Relaxed structures from a DFT study of Ti on Ga's site at the extrinsic stacking fault on (111) in GaAs (F-43m)

They can include metastable forms, forms that only their symmetry keeps from distorting, and reference structures, such as a clean host or a free molecule. Many lattices were held, and may come from another functional. Learned potentials proposed many of the starting structures, and made any amorphous part.

A periodic cell with the fault and a point defect at one site (84 As, 83 Ga and 1 Ti atoms, charge +1), relaxed in r2SCAN:
168
Lattice="12.0318 -6.9465 0 0 13.8931 0 0 0 22.9622" pbc="T T T"
As 6.018 -3.474 2.441
As 10.022 -3.469 2.444
As 4.019 0.002 2.444
As 8.023 -0.001 2.441
As 2.013 3.477 2.444
As 6.017 3.473 2.44
As 10.027 3.465 2.444
As 0.002 6.946 2.44
As 4.013 6.946 2.442
As 8.016 6.949 2.444
As 2.007 10.412 2.444
As 0.001 0 2.45
Ga 8.019 -4.629 3.267
Ga 2.036 -1.175 3.274
Ga 6.024 -1.162 3.267
Ga 10.029 -1.151 3.266
Ga 0.002 2.349 3.273
Ga 4.017 2.318 3.267
Ga 8.017 2.312 3.266
Ga 2.007 5.795 3.266
Ga 6.012 5.785 3.266
Ga 9.999 5.771 3.273
Ga 0.002 9.256 3.267
Ga 4.018 9.258 3.267
As 8.02 -4.63 5.716
As 2.007 -1.158 5.72
As 6.018 -1.158 5.716
As 10.027 -1.157 5.716
As 0.001 2.316 5.719
As 4.014 2.317 5.716
As 8.022 2.314 5.716
As 2.008 5.79 5.716
As 6.016 5.789 5.716
As 10.027 5.788 5.719
As 0.001 9.26 5.716
As 4.012 9.26 5.716
Ga 10.024 -5.787 6.539
Ga 4.017 -2.319 6.541
Ga 8.023 -2.315 6.543
Ga 2.011 1.16 6.539
Ga 6.018 1.157 6.542
Ga 10.028 1.158 6.542
Ga 0.002 4.637 6.54
Ga 4.012 4.632 6.542
Ga 8.017 4.628 6.54
Ga 2.008 8.104 6.542
Ga 6.017 8.104 6.543
Ga 0.001 11.573 6.539
As 10.026 -5.789 9.005
As 4.011 -2.316 9.006
As 8.022 -2.316 9.008
As 2.005 1.158 9.004
As 6.016 1.157 9.007
As 10.027 1.158 9.008
As 0 4.631 9.006
As 4.011 4.631 9.008
As 8.021 4.631 9.005
As 2.006 8.104 9.008
As 6.016 8.104 9.008
As 0 11.578 9.005
Ga 8.021 -4.631 9.826
Ga 2.005 -1.158 9.823
Ga 6.016 -1.158 9.826
Ga 10.026 -1.158 9.825
Ga 0 2.315 9.823
Ga 4.011 2.315 9.824
Ga 8.021 2.315 9.825
Ga 2.006 5.789 9.825
Ga 6.016 5.789 9.825
Ga 10.026 5.788 9.823
Ga 0 9.262 9.824
Ga 4.011 9.262 9.826
As 8.021 -4.631 12.278
As 2.005 -1.157 12.275
As 6.016 -1.158 12.278
As 10.027 -1.157 12.277
As 0 2.316 12.275
As 4.01 2.316 12.276
As 8.021 2.316 12.277
As 2.005 5.79 12.277
As 6.016 5.789 12.278
As 10.026 5.789 12.275
As 0 9.263 12.276
As 4.011 9.263 12.278
Ga 6.016 -3.473 13.098
Ga 10.026 -3.473 13.096
Ga 0 0 13.094
Ga 4.01 0 13.095
Ga 8.021 0 13.096
Ga 2.005 3.473 13.095
Ga 6.015 3.473 13.097
Ga 10.026 3.474 13.095
Ga 0 6.948 13.097
Ga 4.01 6.947 13.096
Ga 8.021 6.946 13.096
Ga 2.005 10.421 13.095
As 6.016 -3.473 15.57
As 10.026 -3.472 15.568
As 0 0 15.565
As 4.012 0 15.567
As 8.021 0 15.567
As 2.005 3.475 15.566
As 6.015 3.474 15.569
As 10.025 3.473 15.566
As 0 6.947 15.569
As 4.01 6.947 15.567
As 8.02 6.947 15.568
As 2.006 10.419 15.567
Ga 8.022 -4.631 16.381
Ga 2.006 -1.157 16.376
Ga 6.017 -1.157 16.384
Ga 10.026 -1.156 16.383
Ga 0 2.316 16.377
Ga 4.009 2.315 16.38
Ga 8.02 2.315 16.383
Ga 2.006 5.79 16.383
Ga 6.014 5.789 16.383
Ga 10.026 5.789 16.377
Ga 0 9.264 16.379
Ga 4.011 9.262 16.384
As 8.015 -4.628 18.842
As 2.013 -1.163 18.838
As 6.019 -1.16 18.842
As 10.027 -1.155 18.842
As 0 2.323 18.839
As 4.017 2.319 18.841
As 8.018 2.314 18.841
As 2.005 5.791 18.842
As 6.013 5.787 18.842
As 10.019 5.785 18.839
As 0 9.254 18.841
As 4.014 9.26 18.842
Ga 10.025 -5.788 19.626
Ga 2.008 1.159 19.625
Ga 0 11.575 19.624
Ga 4.019 -2.32 19.657
Ga 8.026 -2.312 19.659
Ga 6.017 1.152 19.658
Ga 10.022 1.16 19.658
Ga 0 4.639 19.656
Ga 4.007 4.634 19.658
Ga 8.014 4.627 19.656
Ga 2.011 8.106 19.659
Ga 6.016 8.099 19.659
As 10.012 -5.78 22.115
As 4.02 -2.321 22.115
As 8.019 -2.313 22.118
As 2.026 1.168 22.114
As 6.021 1.159 22.117
As 10.027 1.152 22.117
As 0 4.639 22.115
As 4.015 4.633 22.117
As 8.014 4.626 22.115
As 2.007 8.099 22.117
As 6.013 8.105 22.118
As 0.001 11.554 22.113
Ti 0.004 -0.003 22.936
Ga 6.023 -3.477 22.951
Ga 10.028 -3.439 22.957
Ga 4.043 -0.019 22.958
Ga 8.022 0 22.953
Ga 2.006 3.508 22.958
Ga 6.011 3.469 22.95
Ga 9.997 3.455 22.957
Ga 4.011 6.946 22.953
Ga 7.993 6.928 22.957
Ga 0.001 6.952 22.95
Ga 2.038 10.401 22.957
